Relaxed crystal structures

Ti6OF (P-31c), relaxed in r2SCAN:
{"group": "P-31c", "cell": {"a": 5.169, "c": 9.586}, "sites": [["Ti", "12i", 0.0061, 0.3444, 0.115], ["O", "2c", "1/3", "2/3", 0.25], ["F", "2a", 0, 0, 0.25]]}

Sc2Ti6O (P-3m1), relaxed in r2SCAN:
{"group": "P-3m1", "cell": {"a": 6.099, "c": 4.76}, "sites": [["Ti", "6i", 0.1611, 0.8389, 0.2573], ["Sc", "2d", "1/3", "2/3", 0.7436], ["O", "1a", 0, 0, 0]]}

Ti6In2O (C2/m), relaxed in PBEsol:
{"group": "C2/m", "cell": {"a": 10.237, "b": 5.823, "c": 4.743, "beta": 90.95}, "sites": [["Ti", "4i", 0.1694, 0, 0.2519], ["Ti", "8j", 0.0792, 0.2458, 0.7333], ["In", "4i", 0.3328, 0, 0.759], ["O", "2a", 0, 0, 0]]}

Ti5Ga3O (P63/mcm), relaxed in PBEsol:
{"group": "P6_3/mcm", "cell": {"a": 7.488, "c": 5.229}, "sites": [["Ti", "4d", "1/3", "2/3", 0], ["Ti", "6g", 0.2292, 0, 0.25], ["Ga", "6g", 0.5964, 0, 0.25], ["O", "2b", 0, 0, 0]]}
